Relaxed crystal structures

GaOF (Pmmn), relaxed in rev-vdW-DF2:
{"group": "Pmmn", "origin": 2, "cell": {"a": 3.813, "b": 3.026, "c": 5.834}, "sites": [["Ga", "2b", 0.25, 0.75, 0.1552], ["F", "2a", 0.25, 0.25, 0.3669], ["O", "2a", 0.25, 0.25, 0.916]]}

Ga4O5F2 (C2/m), relaxed in rev-vdW-DF2:
{"group": "C2/m", "cell": {"a": 12.267, "b": 3.08, "c": 14.268, "beta": 112.69}, "sites": [["Ga", "4i", 0.1587, 0, 0.3503], ["Ga", "4i", 0.1525, 0, 0.0859], ["Ga", "4i", 0.8652, 0, 0.2926], ["Ga", "4i", 0.4403, 0, 0.1386], ["O", "4i", 0.8691, 0, 0.0495], ["O", "4i", 0.5831, 0, 0.1101], ["O", "4i", 0.7255, 0, 0.3227], ["O", "4i", 0.3059, 0, 0.1883], ["O", "4i", 1, 0, 0.246], ["F", "4i", 0.429, 0, 0.3792], ["F", "4i", 0.1391, 0, 0.4663]]}

Ga4O5F2 (C2/m), relaxed in rev-vdW-DF2:
{"group": "C2/m", "cell": {"a": 12.283, "b": 3.09, "c": 12.68, "beta": 89.81}, "sites": [["Ga", "4i", -0.0031, 0, 0.3682], ["Ga", "4i", 0.8863, 0, 0.0878], ["Ga", "4i", 0.2668, 0, 0.3013], ["Ga", "4i", 0.6203, 0, 0.1456], ["O", "4i", 0.1521, 0, 0.0527], ["O", "4i", 0.4654, 0, 0.1143], ["O", "4i", 0.4209, 0, 0.3363], ["O", "4i", 0.7788, 0, 0.1945], ["O", "4i", 0.1096, 0, 0.2563], ["F", "4i", 0.7432, 0, 0.3905], ["F", "4i", 0.0941, 0, 0.4761]]}

TlGa5O8F2 (C2/m), relaxed in rev-vdW-DF2:
{"group": "C2/m", "cell": {"a": 12.468, "b": 3.156, "c": 18.953, "beta": 93.97}, "sites": [["Ga", "4i", 0.9832, 0, 0.413], ["Ga", "4i", 0.8558, 0, 0.2285], ["Ga", "4i", 0.2501, 0, 0.37], ["Ga", "4i", 0.5931, 0, 0.2654], ["Ga", "4i", 0.0891, 0, 0.1092], ["Tl", "4i", 0.3415, 0, 0.061], ["O", "4i", 0.1185, 0, 0.2057], ["O", "4i", 0.436, 0, 0.2425], ["O", "4i", 0.4072, 0, 0.3919], ["O", "4i", 0.7552, 0, 0.2991], ["O", "4i", 0.0902, 0, 0.3397], ["O", "4i", 0.7919, 0, 0.1371], ["O", "4i", 0.5119, 0, 0.0919], ["O", "4i", 0.1633, 0, 0.0264], ["F", "4i", 0.735, 0, 0.4292], ["F", "4i", 0.0905, 0, 0.4844]]}

PbGa8O12F4 (C2/m), relaxed in rev-vdW-DF2:
{"group": "C2/m", "cell": {"a": 12.159, "b": 3.15, "c": 16.027, "beta": 108.78}, "sites": [["Pb", "2b", 0, 0.5, 0], ["Ga", "4i", 0.4472, 0, 0.3918], ["Ga", "4i", 0.2393, 0, 0.1559], ["Ga", "4i", 0.6937, 0, 0.3348], ["Ga", "4i", 0.9923, 0, 0.2044], ["O", "4i", 0.4894, 0, 0.1309], ["O", "4i", 0.8233, 0, 0.1728], ["O", "4i", 0.8619, 0, 0.3641], ["O", "4i", 0.1705, 0, 0.2468], ["O", "4i", 0.5196, 0, 0.2974], ["O", "4i", 0.1322, 0, 0.0427], ["F", "4i", 0.202, 0, 0.4085], ["F", "4i", 0.5865, 0, 0.481]]}

InGa5O8F2 (C2/m), relaxed in rev-vdW-DF2:
{"group": "C2/m", "cell": {"a": 12.605, "b": 3.145, "c": 18.451, "beta": 92.73}, "sites": [["Ga", "4i", 0.9827, 0, 0.4084], ["Ga", "4i", 0.8512, 0, 0.2147], ["In", "4i", 0.2437, 0, 0.3649], ["Ga", "4i", 0.5826, 0, 0.251], ["Ga", "4i", 0.0611, 0, 0.0898], ["Ga", "4i", 0.3255, 0, 0.056], ["O", "4i", 0.1031, 0, 0.1873], ["O", "4i", 0.4268, 0, 0.2339], ["O", "4i", 0.4103, 0, 0.3906], ["O", "4i", 0.7435, 0, 0.2821], ["O", "4i", 0.0769, 0, 0.3267], ["O", "4i", 0.8046, 0, 0.1183], ["O", "4i", 0.4819, 0, 0.0739], ["O", "4i", 0.1685, 0, 0.0208], ["F", "4i", 0.7351, 0, 0.4367], ["F", "4i", 0.0887, 0, 0.4787]]}

Ga3SbO6F2 (P-31c), relaxed in rev-vdW-DF2:
{"group": "P-31c", "cell": {"a": 5.126, "c": 14.104}, "sites": [["Ga", "2a", 0, 0, 0.25], ["Sb", "2d", "2/3", "1/3", 0.25], ["Ga", "4f", "1/3", "2/3", 0.3776], ["F", "4f", "1/3", "2/3", 0.502], ["O", "12i", 0.6797, 0.6688, 0.3268]]}

Ga5TiO9F (C2/m), relaxed in rev-vdW-DF2:
{"group": "C2/m", "cell": {"a": 12.453, "b": 3.068, "c": 18.448, "beta": 94.56}, "sites": [["Ga", "4i", 0.9925, 0, 0.4042], ["Ga", "4i", 0.8576, 0, 0.2176], ["Ti", "4i", 0.2514, 0, 0.3723], ["Ga", "4i", 0.5978, 0, 0.2512], ["Ga", "4i", 0.0677, 0, 0.0907], ["Ga", "4i", 0.3274, 0, 0.0573], ["O", "4i", 0.1182, 0, 0.1879], ["O", "4i", 0.4402, 0, 0.2346], ["O", "4i", 0.4113, 0, 0.3862], ["O", "4i", 0.7566, 0, 0.2878], ["O", "4i", 0.0933, 0, 0.3291], ["O", "4i", 0.8065, 0, 0.1206], ["O", "4i", 0.4851, 0, 0.0751], ["O", "4i", 0.1688, 0, 0.0197], ["O", "4i", 0.7384, 0, 0.4232], ["F", "4i", 0.0908, 0, 0.4813]]}

Ga3O4F (C2/m), relaxed in rev-vdW-DF2:
{"group": "C2/m", "cell": {"a": 12.308, "b": 3.083, "c": 18.41, "beta": 94.21}, "sites": [["Ga", "4i", 0.9867, 0, 0.4087], ["Ga", "4i", 0.8547, 0, 0.2167], ["Ga", "4i", 0.2509, 0, 0.3633], ["Ga", "4i", 0.5931, 0, 0.2548], ["Ga", "4i", 0.0682, 0, 0.093], ["Ga", "4i", 0.3275, 0, 0.0567], ["O", "4i", 0.1168, 0, 0.1905], ["O", "4i", 0.4358, 0, 0.2343], ["O", "4i", 0.4078, 0, 0.387], ["O", "4i", 0.7549, 0, 0.2895], ["O", "4i", 0.0907, 0, 0.3316], ["O", "4i", 0.8036, 0, 0.12], ["O", "4i", 0.4856, 0, 0.0763], ["O", "4i", 0.168, 0, 0.0198], ["F", "4i", 0.7347, 0, 0.425], ["F", "4i", 0.092, 0, 0.4832]]}

Ga8SnO12F4 (C2/m), relaxed in rev-vdW-DF2:
{"group": "C2/m", "cell": {"a": 12.211, "b": 3.12, "c": 15.873, "beta": 109.38}, "sites": [["Sn", "2b", 0, 0.5, 0], ["Ga", "4i", 0.4473, 0, 0.3895], ["Ga", "4i", 0.2358, 0, 0.1522], ["Ga", "4i", 0.6926, 0, 0.3329], ["Ga", "4i", 0.9898, 0, 0.1995], ["O", "4i", 0.4871, 0, 0.1246], ["O", "4i", 0.8203, 0, 0.1663], ["O", "4i", 0.8605, 0, 0.3613], ["O", "4i", 0.1688, 0, 0.244], ["O", "4i", 0.5179, 0, 0.2941], ["O", "4i", 0.1204, 0, 0.0404], ["F", "4i", 0.2016, 0, 0.4081], ["F", "4i", 0.586, 0, 0.4807]]}

Ga6SnO10F2 (C2/m), relaxed in rev-vdW-DF2:
{"group": "C2/m", "cell": {"a": 12.213, "b": 3.122, "c": 23.035, "beta": 89.78}, "sites": [["Sn", "4i", 0.7189, 0, 0.1751], ["Ga", "4i", 0.4954, 0, 0.4281], ["Ga", "4i", 0.3879, 0, 0.2742], ["Ga", "4i", 0.7653, 0, 0.3915], ["Ga", "4i", 0.1212, 0, 0.3046], ["Ga", "4i", 0.0552, 0, 0.0734], ["Ga", "4i", 0.3189, 0, 0.0465], ["O", "4i", 0.6504, 0, 0.2558], ["O", "4i", 0.966, 0, 0.2835], ["O", "4i", 0.9209, 0, 0.4099], ["O", "4i", 0.2804, 0, 0.3336], ["O", "4i", 0.6078, 0, 0.3661], ["O", "4i", 0.3211, 0, 0.2017], ["O", "4i", 0.7892, 0, 0.0947], ["O", "4i", 0.476, 0, 0.0648], ["O", "4i", 0.1627, 0, 0.014], ["O", "4i", 0.1179, 0, 0.1473], ["F", "4i", 0.2418, 0, 0.4404], ["F", "4i", 0.5944, 0, 0.4874]]}

Ga6SnO10F2 (C2/m), relaxed in rev-vdW-DF2:
{"group": "C2/m", "cell": {"a": 14.135, "b": 3.109, "c": 10.293, "beta": 106.05}, "sites": [["Sn", "2a", 0, 0, 0], ["Ga", "4i", 0.1506, 0, 0.4866], ["Ga", "4i", 0.2949, 0, 0.7932], ["Ga", "4i", 0.5866, 0, 0.7404], ["O", "4i", 0.2943, 0, 0.6095], ["O", "4i", 0.1668, 0, 0.8059], ["O", "4i", 0.612, 0, 0.5696], ["O", "4i", 0.854, 0, 0.8757], ["O", "4i", 0.5278, 0, 0.8872], ["F", "4i", 0.0235, 0, 0.337]]}

Ga6SnO10F2 (Cm), relaxed in rev-vdW-DF2:
{"group": "Cm", "cell": {"a": 14.114, "b": 3.11, "c": 10.462, "beta": 108.94}, "sites": [["Ga", "2a", 0, 0, 0], ["Sn", "2a", 0.5679, 0, 0.7436], ["Ga", "2a", 0.4, 0, 0.2714], ["Ga", "2a", 0.1481, 0, 0.4939], ["Ga", "2a", 0.8475, 0, 0.5297], ["Ga", "2a", 0.2996, 0, 0.8076], ["Ga", "2a", 0.6919, 0, 0.2185], ["O", "2a", 0.2899, 0, 0.6232], ["O", "2a", 0.6989, 0, 0.402], ["O", "2a", 0.1699, 0, 0.8195], ["O", "2a", 0.8188, 0, 0.1987], ["O", "2a", 0.6073, 0, 0.5721], ["O", "2a", 0.3766, 0, 0.4381], ["O", "2a", 0.8585, 0, 0.8947], ["O", "2a", 0.1254, 0, 0.147], ["O", "2a", 0.5314, 0, 0.9202], ["O", "2a", 0.97, 0, 0.6792], ["F", "2a", 0.4576, 0, 0.1206], ["F", "2a", 0.0094, 0, 0.3405]]}
